Relaxed structures: Fm-3m AgBr(100) on Imma Zn2SnO4(010) [spinel (110)]

6 cells of AgBr(100) on 2 of Zn2SnO4(010), with [001] along [100]; the film is strained by +4.3% and +0.6% in the plane and −1.9% along its normal. The learned potential PET-MAD placed the film on the substrate, for up to three pairs of terminations. DFT then relaxed up to 6 Å on each side of the interface, with the rest of the substrate held and the rest of the film rigid, and the same atoms of each slab alone.

The interface (48 Ag, 48 Br, 128 O, 32 Sn and 64 Zn atoms), relaxed in r2SCAN+rVV10:
320
Lattice="5.9844 0 0 0 17.3192 0 0 0 60.48" pbc="T T F"
O 1.538 4.571 7.492
O 4.448 4.571 7.49
O 1.453 8.418 7.49
O 4.529 8.416 7.491
O 1.538 13.231 7.492
O 4.448 13.231 7.49
O 1.453 17.077 7.49
O 4.529 17.076 7.491
Zn 1.496 6.496 7.728
Zn 4.489 6.494 7.726
Zn 1.496 15.155 7.728
Zn 4.489 15.153 7.726
Zn 2.992 0.754 7.921
Zn 0.001 3.574 7.921
Zn 2.992 9.413 7.921
Zn 0.001 12.234 7.921
Sn 0 0.033 8.881
Sn 2.994 4.294 8.882
Sn 0 8.693 8.881
Sn 2.994 12.953 8.882
O 2.993 6.356 9.04
O 0.001 6.633 9.041
O 2.993 15.015 9.04
O 0.001 15.292 9.041
O 5.983 2.065 9.067
O 2.991 2.263 9.068
O 5.983 10.725 9.067
O 2.991 10.922 9.068
O 1.391 0.06 10.528
O 4.593 0.06 10.528
O 1.601 4.268 10.528
O 4.385 4.269 10.529
O 1.391 8.72 10.528
O 4.593 8.72 10.528
O 1.601 12.928 10.528
O 4.385 12.928 10.529
Zn 1.496 2.165 10.582
Zn 4.488 2.165 10.582
Zn 0 5.482 10.615
Zn 2.993 7.506 10.615
Zn 1.496 10.824 10.582
Zn 4.488 10.824 10.582
Zn 0 14.142 10.615
Zn 2.993 16.165 10.615
O 5.983 2.042 12.008
O 2.991 2.287 12.008
O 5.983 10.702 12.008
O 2.991 10.947 12.008
Sn 0 0 12.087
Sn 2.992 4.33 12.087
Sn 0 8.66 12.087
Sn 2.992 12.989 12.087
O 2.992 6.368 12.193
O 0 6.622 12.193
O 2.992 15.027 12.193
O 0 15.281 12.193
Zn 2.992 1.222 13.646
Zn 0 3.108 13.646
O 1.593 4.335 13.646
O 4.391 4.335 13.646
Zn 1.496 6.495 13.646
Zn 4.488 6.495 13.646
O 1.399 8.654 13.646
O 4.585 8.654 13.646
Zn 2.992 9.882 13.646
Zn 0 11.768 13.646
O 1.593 12.995 13.646
O 4.391 12.995 13.646
Zn 1.496 15.154 13.646
Zn 4.488 15.154 13.646
O 1.399 17.314 13.646
O 4.585 17.314 13.646
O 2.992 6.368 15.1
O 0 6.622 15.1
O 2.992 15.027 15.1
O 0 15.281 15.1
Sn 0 0 15.205
Sn 2.992 4.33 15.205
Sn 0 8.66 15.205
Sn 2.992 12.989 15.205
O 0 2.038 15.311
O 2.992 2.292 15.311
O 0 10.698 15.311
O 2.992 10.951 15.311
O 1.399 0.006 16.764
O 4.585 0.006 16.764
Zn 1.496 2.165 16.764
Zn 4.488 2.165 16.764
O 1.593 4.324 16.764
O 4.391 4.324 16.764
Zn 0 5.552 16.764
Zn 2.992 7.438 16.764
O 1.399 8.665 16.764
O 4.585 8.665 16.764
Zn 1.496 10.825 16.764
Zn 4.488 10.825 16.764
O 1.593 12.984 16.764
O 4.391 12.984 16.764
Zn 0 14.211 16.764
Zn 2.992 16.097 16.764
O 0 2.038 18.218
O 2.992 2.292 18.218
O 0 10.698 18.218
O 2.992 10.951 18.218
Sn 0 0 18.323
Sn 2.992 4.33 18.323
Sn 0 8.66 18.323
Sn 2.992 12.989 18.323
O 2.992 6.368 18.429
O 0 6.622 18.429
O 2.992 15.027 18.429
O 0 15.281 18.429
Zn 2.992 1.222 19.882
Zn 0 3.108 19.882
O 1.593 4.335 19.882
O 4.391 4.335 19.882
Zn 1.496 6.495 19.882
Zn 4.488 6.495 19.882
O 1.399 8.654 19.882
O 4.585 8.654 19.882
Zn 2.992 9.882 19.882
Zn 0 11.768 19.882
O 1.593 12.995 19.882
O 4.391 12.995 19.882
Zn 1.496 15.154 19.882
Zn 4.488 15.154 19.882
O 1.399 17.314 19.882
O 4.585 17.314 19.882
O 2.992 6.368 21.336
O 0 6.622 21.336
O 2.992 15.027 21.336
O 0 15.281 21.336
Sn 0 0 21.441
Sn 2.992 4.33 21.441
Sn 0 8.66 21.441
Sn 2.992 12.989 21.441
O 0 2.038 21.547
O 2.992 2.292 21.547
O 0 10.698 21.547
O 2.992 10.951 21.547
O 1.399 0.006 23
O 4.585 0.006 23
Zn 1.496 2.165 23
Zn 4.488 2.165 23
O 1.593 4.324 23
O 4.391 4.324 23
Zn 0 5.552 23
Zn 2.992 7.438 23
O 1.399 8.665 23
O 4.585 8.665 23
Zn 1.496 10.825 23
Zn 4.488 10.825 23
O 1.593 12.984 23
O 4.391 12.984 23
Zn 0 14.211 23
Zn 2.992 16.097 23
O 0 2.038 24.454
O 2.992 2.292 24.454
O 0 10.698 24.454
O 2.992 10.951 24.454
Sn 0 0 24.559
Sn 2.992 4.33 24.559
Sn 0 8.66 24.559
Sn 2.992 12.989 24.559
O 2.992 6.368 24.665
O 0 6.622 24.665
O 2.992 15.027 24.665
O 0 15.281 24.665
O 1.396 0.027 26.111
O 4.579 0.021 26.108
Zn 2.991 1.248 26.128
Zn 0.001 3.096 26.137
O 1.599 4.317 26.121
O 4.392 4.321 26.123
Zn 1.49 6.487 26.126
Zn 4.483 6.503 26.126
O 1.4 8.669 26.123
O 4.591 8.673 26.121
Zn 2.993 9.894 26.137
Zn 5.983 11.742 26.128
O 1.586 12.969 26.108
O 4.389 12.963 26.111
Zn 4.489 15.148 26.088
Zn 1.496 15.162 26.088
O 2.986 14.979 27.483
O 5.978 15.33 27.483
O 2.988 6.322 27.562
O 5.98 6.668 27.562
Sn 5.974 0.053 27.651
Sn 2.998 4.276 27.675
Sn 0.006 8.714 27.675
Sn 2.982 12.937 27.651
O 3.006 2.256 27.836
O 0.014 10.734 27.835
O 5.98 2.074 27.852
O 2.988 10.916 27.852
Zn 0.033 14.184 29.03
Zn 3.025 16.125 29.03
O 1.539 4.369 29.202
Zn 5.947 5.587 29.2
Zn 2.956 7.403 29.2
O 4.532 8.621 29.202
O 1.615 13.029 29.223
O 4.403 13.075 29.176
O 1.41 17.234 29.176
O 4.607 17.28 29.223
Zn 1.53 2.084 29.311
O 4.38 4.369 29.269
O 1.388 8.62 29.269
Zn 4.523 10.906 29.31
Zn 4.555 2.16 29.439
Zn 1.563 10.83 29.439
O 2.994 2.518 30.694
Sn 2.876 4.494 30.736
Sn 5.869 8.497 30.736
O 0.003 10.473 30.694
Sn 3.043 13.327 30.74
Sn 0.051 16.982 30.74
O 0.121 1.655 30.764
O 3.114 11.335 30.764
O 5.968 15.023 30.777
O 2.976 15.287 30.777
O 3.047 6.431 30.948
O 0.055 6.559 30.948
Ag 0.694 13.649 32.378
Ag 3.686 16.661 32.378
Ag 1.734 1.696 32.659
Ag 4.73 11.298 32.657
Ag 4.887 5.815 32.847
Ag 1.895 7.179 32.846
Br 1.386 4.372 32.997
Br 4.376 8.622 32.996
Br 3.998 13.82 33.35
Br 1.006 16.491 33.35
Br 4.377 1.645 33.412
Br 1.387 11.347 33.413
Br 4.391 5.197 35.458
Br 1.397 7.795 35.458
Ag 1.515 5.037 35.928
Ag 4.501 7.957 35.925
Ag 4.29 1.854 36.049
Br 1.27 2.264 36.021
Br 4.26 10.729 36.021
Ag 1.289 11.138 36.049
Br 0.738 13.939 36.04
Br 3.73 16.373 36.041
Ag 3.45 13.48 36.075
Ag 0.459 16.832 36.075
Ag 1.126 2.166 38.75
Br 4.119 2.166 38.75
Br 1.126 5.053 38.75
Ag 4.119 5.053 38.75
Ag 1.126 7.939 38.75
Br 4.119 7.939 38.75
Br 1.126 10.825 38.75
Ag 4.119 10.825 38.75
Ag 1.126 13.712 38.75
Br 4.119 13.712 38.75
Br 1.126 16.599 38.75
Ag 4.119 16.599 38.75
Br 1.126 2.166 41.565
Ag 4.119 2.166 41.565
Ag 1.126 5.053 41.565
Br 4.119 5.053 41.565
Br 1.126 7.939 41.565
Ag 4.119 7.939 41.565
Ag 1.126 10.825 41.565
Br 4.119 10.825 41.565
Br 1.126 13.712 41.565
Ag 4.119 13.712 41.565
Ag 1.126 16.599 41.565
Br 4.119 16.599 41.565
Ag 1.126 2.166 44.381
Br 4.119 2.166 44.381
Br 1.126 5.053 44.381
Ag 4.119 5.053 44.381
Ag 1.126 7.939 44.381
Br 4.119 7.939 44.381
Br 1.126 10.825 44.381
Ag 4.119 10.825 44.381
Ag 1.126 13.712 44.381
Br 4.119 13.712 44.381
Br 1.126 16.599 44.381
Ag 4.119 16.599 44.381
Br 1.126 2.166 47.197
Ag 4.119 2.166 47.197
Ag 1.126 5.053 47.197
Br 4.119 5.053 47.197
Br 1.126 7.939 47.197
Ag 4.119 7.939 47.197
Ag 1.126 10.825 47.197
Br 4.119 10.825 47.197
Br 1.126 13.712 47.197
Ag 4.119 13.712 47.197
Ag 1.126 16.599 47.197
Br 4.119 16.599 47.197
Br 4.131 2.177 49.961
Br 1.138 5.063 49.961
Br 4.131 7.95 49.961
Br 1.138 10.836 49.961
Br 4.131 13.723 49.961
Br 1.138 16.61 49.961
Ag 1.144 2.178 50.131
Ag 4.136 5.065 50.131
Ag 1.144 7.951 50.131
Ag 4.136 10.838 50.131
Ag 1.144 13.724 50.131
Ag 4.136 16.611 50.131
Ag 4.131 2.173 52.708
Ag 1.139 5.06 52.708
Ag 4.131 7.947 52.708
Ag 1.139 10.833 52.708
Ag 4.131 13.72 52.708
Ag 1.139 16.606 52.708
Br 1.136 2.176 52.95
Br 4.128 5.062 52.95
Br 1.136 7.949 52.95
Br 4.128 10.835 52.95
Br 1.136 13.722 52.95
Br 4.128 16.608 52.95

The strained slab of Fm-3m AgBr(100) alone (48 Ag and 48 Br atoms), relaxed in r2SCAN+rVV10:
96
Lattice="5.9844 0 0 0 17.3192 0 0 0 33.6" pbc="T T F"
Br 3.568 8.161 6.84
Br 3.573 2.358 6.871
Br 0.57 5.236 6.855
Br 0.591 11.014 6.889
Br 3.572 13.904 6.861
Br 0.58 16.779 6.867
Ag 3.305 11.105 7.238
Ag 0.283 2.414 7.254
Ag 3.226 5.375 7.311
Ag 0.257 8.193 7.28
Ag 0.275 13.959 7.265
Ag 3.267 16.886 7.272
Ag 4.164 2.147 9.645
Ag 4.154 7.928 9.638
Ag 4.157 13.695 9.648
Ag 1.162 5.035 9.653
Ag 1.156 10.816 9.668
Ag 1.17 16.589 9.652
Br 1.152 2.161 9.832
Br 4.158 5.045 9.835
Br 1.161 7.922 9.831
Br 4.129 10.812 9.835
Br 1.151 13.711 9.836
Br 4.146 16.584 9.836
Ag 1.089 2.16 12.591
Br 4.082 2.16 12.591
Br 1.089 5.047 12.591
Ag 4.082 5.047 12.591
Ag 1.089 7.934 12.591
Br 4.082 7.934 12.591
Br 1.089 10.82 12.591
Ag 4.082 10.82 12.591
Ag 1.089 13.707 12.591
Br 4.082 13.707 12.591
Br 1.089 16.593 12.591
Ag 4.082 16.593 12.591
Br 1.089 2.16 15.407
Ag 4.082 2.16 15.407
Ag 1.089 5.047 15.407
Br 4.082 5.047 15.407
Br 1.089 7.934 15.407
Ag 4.082 7.934 15.407
Ag 1.089 10.82 15.407
Br 4.082 10.82 15.407
Br 1.089 13.707 15.407
Ag 4.082 13.707 15.407
Ag 1.089 16.593 15.407
Br 4.082 16.593 15.407
Ag 1.089 2.16 18.223
Br 4.082 2.16 18.223
Br 1.089 5.047 18.223
Ag 4.082 5.047 18.223
Ag 1.089 7.934 18.223
Br 4.082 7.934 18.223
Br 1.089 10.82 18.223
Ag 4.082 10.82 18.223
Ag 1.089 13.707 18.223
Br 4.082 13.707 18.223
Br 1.089 16.593 18.223
Ag 4.082 16.593 18.223
Br 1.089 2.16 21.038
Ag 4.082 2.16 21.038
Ag 1.089 5.047 21.038
Br 4.082 5.047 21.038
Br 1.089 7.934 21.038
Ag 4.082 7.934 21.038
Ag 1.089 10.82 21.038
Br 4.082 10.82 21.038
Br 1.089 13.707 21.038
Ag 4.082 13.707 21.038
Ag 1.089 16.593 21.038
Br 4.082 16.593 21.038
Br 4.094 2.171 23.802
Br 1.101 5.058 23.802
Br 4.094 7.945 23.802
Br 1.101 10.831 23.802
Br 4.094 13.718 23.802
Br 1.101 16.604 23.802
Ag 1.107 2.173 23.972
Ag 4.099 5.059 23.972
Ag 1.107 7.946 23.972
Ag 4.099 10.832 23.972
Ag 1.107 13.719 23.972
Ag 4.099 16.606 23.972
Ag 4.095 2.168 26.549
Ag 1.102 5.055 26.549
Ag 4.095 7.941 26.549
Ag 1.102 10.828 26.549
Ag 4.095 13.714 26.549
Ag 1.102 16.601 26.549
Br 1.099 2.17 26.791
Br 4.091 5.057 26.791
Br 1.099 7.943 26.791
Br 4.091 10.83 26.791
Br 1.099 13.716 26.791
Br 4.091 16.603 26.791

The interface (48 Ag, 48 Br, 128 O, 32 Sn and 64 Zn atoms), relaxed in r2SCAN+rVV10:
320
Lattice="5.9844 0 0 0 17.3192 0 0 0 60.48" pbc="T T F"
O 0.005 2.157 7.39
O 2.995 2.173 7.386
O 0.005 10.817 7.39
O 2.995 10.832 7.386
O 2.994 6.004 7.48
O 0.005 6.984 7.483
O 2.994 14.663 7.48
O 0.005 15.643 7.483
Sn 0.003 0.271 7.628
Sn 2.993 4.059 7.626
Sn 0.003 8.931 7.628
Sn 2.993 12.718 7.626
Zn 1.502 6.497 8.866
Zn 4.493 6.492 8.865
Zn 1.502 15.156 8.866
Zn 4.493 15.152 8.865
O 1.439 0.024 9.104
O 4.549 0.022 9.101
Zn 2.995 1.258 9.119
Zn 0.001 3.07 9.123
O 1.557 4.306 9.101
O 4.429 4.306 9.103
O 1.439 8.683 9.104
O 4.549 8.682 9.101
Zn 2.995 9.918 9.119
Zn 0.001 11.73 9.123
O 1.557 12.965 9.101
O 4.429 12.966 9.103
O 2.991 6.412 10.419
O 5.983 6.577 10.419
O 2.991 15.072 10.419
O 5.983 15.237 10.419
Sn 2.993 4.396 10.642
Sn 0 8.593 10.642
Sn 2.993 13.056 10.642
Sn 0 17.253 10.642
O 0 1.984 10.757
O 2.993 2.345 10.754
O 0 10.644 10.757
O 2.993 11.004 10.754
Zn 0.001 5.582 12.142
Zn 2.993 7.408 12.143
Zn 0.001 14.241 12.142
Zn 2.993 16.067 12.143
Zn 1.499 2.163 12.172
Zn 4.491 2.166 12.173
O 1.59 4.351 12.183
O 4.395 4.352 12.183
O 1.402 8.638 12.183
O 4.583 8.639 12.182
Zn 1.499 10.823 12.172
Zn 4.491 10.826 12.173
O 1.59 13.01 12.183
O 4.395 13.012 12.183
O 1.402 17.297 12.183
O 4.583 17.298 12.182
O 0 2.038 13.625
O 2.992 2.292 13.625
O 0 10.698 13.625
O 2.992 10.951 13.625
Sn 0 0 13.731
Sn 2.992 4.33 13.731
Sn 0 8.66 13.731
Sn 2.992 12.989 13.731
O 2.992 6.368 13.836
O 0 6.622 13.836
O 2.992 15.027 13.836
O 0 15.281 13.836
Zn 2.992 1.222 15.29
Zn 0 3.108 15.29
O 1.593 4.335 15.29
O 4.391 4.335 15.29
Zn 1.496 6.495 15.29
Zn 4.488 6.495 15.29
O 1.399 8.654 15.29
O 4.585 8.654 15.29
Zn 2.992 9.882 15.29
Zn 0 11.768 15.29
O 1.593 12.995 15.29
O 4.391 12.995 15.29
Zn 1.496 15.154 15.29
Zn 4.488 15.154 15.29
O 1.399 17.314 15.29
O 4.585 17.314 15.29
O 2.992 6.368 16.743
O 0 6.622 16.743
O 2.992 15.027 16.743
O 0 15.281 16.743
Sn 0 0 16.849
Sn 2.992 4.33 16.849
Sn 0 8.66 16.849
Sn 2.992 12.989 16.849
O 0 2.038 16.954
O 2.992 2.292 16.954
O 0 10.698 16.954
O 2.992 10.951 16.954
O 1.399 0.006 18.408
O 4.585 0.006 18.408
Zn 1.496 2.165 18.408
Zn 4.488 2.165 18.408
O 1.593 4.324 18.408
O 4.391 4.324 18.408
Zn 0 5.552 18.408
Zn 2.992 7.438 18.408
O 1.399 8.665 18.408
O 4.585 8.665 18.408
Zn 1.496 10.825 18.408
Zn 4.488 10.825 18.408
O 1.593 12.984 18.408
O 4.391 12.984 18.408
Zn 0 14.211 18.408
Zn 2.992 16.097 18.408
O 0 2.038 19.861
O 2.992 2.292 19.861
O 0 10.698 19.861
O 2.992 10.951 19.861
Sn 0 0 19.967
Sn 2.992 4.33 19.967
Sn 0 8.66 19.967
Sn 2.992 12.989 19.967
O 2.992 6.368 20.072
O 0 6.622 20.072
O 2.992 15.027 20.072
O 0 15.281 20.072
Zn 2.992 1.222 21.526
Zn 0 3.108 21.526
O 1.593 4.335 21.526
O 4.391 4.335 21.526
Zn 1.496 6.495 21.526
Zn 4.488 6.495 21.526
O 1.399 8.654 21.526
O 4.585 8.654 21.526
Zn 2.992 9.882 21.526
Zn 0 11.768 21.526
O 1.593 12.995 21.526
O 4.391 12.995 21.526
Zn 1.496 15.154 21.526
Zn 4.488 15.154 21.526
O 1.399 17.314 21.526
O 4.585 17.314 21.526
O 2.992 6.368 22.979
O 0 6.622 22.979
O 2.992 15.027 22.979
O 0 15.281 22.979
Sn 0 0 23.085
Sn 2.992 4.33 23.085
Sn 0 8.66 23.085
Sn 2.992 12.989 23.085
O 0 2.038 23.19
O 2.992 2.292 23.19
O 0 10.698 23.19
O 2.992 10.951 23.19
O 1.399 0.006 24.644
O 4.585 0.006 24.644
Zn 1.496 2.165 24.644
Zn 4.488 2.165 24.644
O 1.593 4.324 24.644
O 4.391 4.324 24.644
Zn 0 5.552 24.644
Zn 2.992 7.438 24.644
O 1.399 8.665 24.644
O 4.585 8.665 24.644
Zn 1.496 10.825 24.644
Zn 4.488 10.825 24.644
O 1.593 12.984 24.644
O 4.391 12.984 24.644
Zn 0 14.211 24.644
Zn 2.992 16.097 24.644
O 0.001 2.029 26.075
O 2.992 2.293 26.086
O 5.984 10.697 26.092
O 2.993 10.958 26.075
Sn 2.992 4.326 26.212
Sn 5.984 8.665 26.214
Sn 2.994 12.996 26.207
Sn 0.003 17.309 26.203
O 2.993 6.369 26.29
O 0.002 6.625 26.289
O 2.994 15.032 26.3
O 0.002 15.27 26.3
Zn 2.998 1.156 27.694
Zn 0.004 3.157 27.675
Zn 1.502 6.503 27.709
Zn 4.493 6.489 27.709
Zn 2.992 9.837 27.679
Zn 0.001 11.827 27.707
O 4.392 13.04 27.75
Zn 1.499 15.14 27.743
Zn 4.494 15.155 27.742
O 1.406 17.256 27.738
O 1.603 4.381 27.769
O 4.385 4.375 27.753
O 1.385 8.625 27.768
O 4.588 8.612 27.771
O 1.612 13.028 27.763
O 4.606 17.268 27.757
O 2.997 6.376 29.211
O 0.011 6.621 29.203
O 3.006 15.05 29.247
O 0.041 2.028 29.266
O 2.981 2.278 29.301
O 5.939 10.708 29.324
O 3.017 10.946 29.286
O 0.011 15.245 29.253
Sn 2.995 4.342 29.395
Sn 5.968 8.648 29.4
Sn 3.023 13.016 29.373
Sn 0.037 17.282 29.358
Zn 0.014 5.143 30.378
Zn 2.962 7.857 30.386
Zn 4.526 2.15 30.581
Zn 1.506 10.852 30.596
Zn 0.03 13.878 30.635
Zn 3.044 16.427 30.6
Zn 1.493 2.147 30.65
O 4.492 4.081 30.708
Zn 4.452 10.823 30.684
O 1.464 0.167 30.774
O 4.598 0.216 30.779
O 1.556 4.131 30.814
O 4.538 8.814 30.839
O 1.455 8.92 30.755
O 1.594 12.774 30.785
O 4.431 12.81 30.81
Ag 0.122 16.602 32.705
Ag 3.086 13.582 32.805
Br 3.292 10.682 33.148
Br 0.34 2.075 33.172
Ag 0.863 4.763 33.22
Ag 3.859 7.783 33.179
Ag 0.131 10.107 33.182
Ag 3.369 2.069 33.255
Br 0.174 13.971 33.275
Br 3.167 16.403 33.286
Br 0.746 7.461 33.366
Br 3.677 4.978 33.476
Br 0.401 10.747 35.871
Br 3.393 1.954 36.013
Br 3.541 7.944 36.032
Ag 3.376 10.752 36.04
Br 3.318 13.534 35.98
Ag 0.336 13.643 36.044
Ag 0.401 1.98 36.06
Br 0.524 4.806 36.106
Ag 3.508 4.948 36.138
Ag 0.55 7.75 36.094
Ag 3.366 16.384 36.065
Br 0.346 16.516 36.059
Br 0.419 2.027 38.847
Ag 3.411 2.027 38.847
Ag 0.419 4.914 38.847
Br 3.411 4.914 38.847
Br 0.419 7.801 38.847
Ag 3.411 7.801 38.847
Ag 0.419 10.687 38.847
Br 3.411 10.687 38.847
Br 0.419 13.574 38.847
Ag 3.411 13.574 38.847
Ag 0.419 16.46 38.847
Br 3.411 16.46 38.847
Ag 0.419 2.027 41.662
Br 3.411 2.027 41.662
Br 0.419 4.914 41.662
Ag 3.411 4.914 41.662
Ag 0.419 7.801 41.662
Br 3.411 7.801 41.662
Br 0.419 10.687 41.662
Ag 3.411 10.687 41.662
Ag 0.419 13.574 41.662
Br 3.411 13.574 41.662
Br 0.419 16.46 41.662
Ag 3.411 16.46 41.662
Br 0.419 2.027 44.478
Ag 3.411 2.027 44.478
Ag 0.419 4.914 44.478
Br 3.411 4.914 44.478
Br 0.419 7.801 44.478
Ag 3.411 7.801 44.478
Ag 0.419 10.687 44.478
Br 3.411 10.687 44.478
Br 0.419 13.574 44.478
Ag 3.411 13.574 44.478
Ag 0.419 16.46 44.478
Br 3.411 16.46 44.478
Ag 0.419 2.027 47.294
Br 3.411 2.027 47.294
Br 0.419 4.914 47.294
Ag 3.411 4.914 47.294
Ag 0.419 7.801 47.294
Br 3.411 7.801 47.294
Br 0.419 10.687 47.294
Ag 3.411 10.687 47.294
Ag 0.419 13.574 47.294
Br 3.411 13.574 47.294
Br 0.419 16.46 47.294
Ag 3.411 16.46 47.294
Br 0.431 2.038 50.058
Br 3.423 4.925 50.058
Br 0.431 7.812 50.058
Br 3.423 10.698 50.058
Br 0.431 13.585 50.058
Br 3.423 16.471 50.058
Ag 3.428 2.04 50.228
Ag 0.436 4.926 50.228
Ag 3.428 7.813 50.228
Ag 0.436 10.7 50.228
Ag 3.428 13.586 50.228
Ag 0.436 16.473 50.228
Ag 0.432 2.035 52.805
Ag 3.424 4.922 52.805
Ag 0.432 7.808 52.805
Ag 3.424 10.695 52.805
Ag 0.432 13.581 52.805
Ag 3.424 16.468 52.805
Br 3.42 2.037 53.047
Br 0.428 4.924 53.047
Br 3.42 7.81 53.047
Br 0.428 10.697 53.047
Br 3.42 13.583 53.047
Br 0.428 16.47 53.047
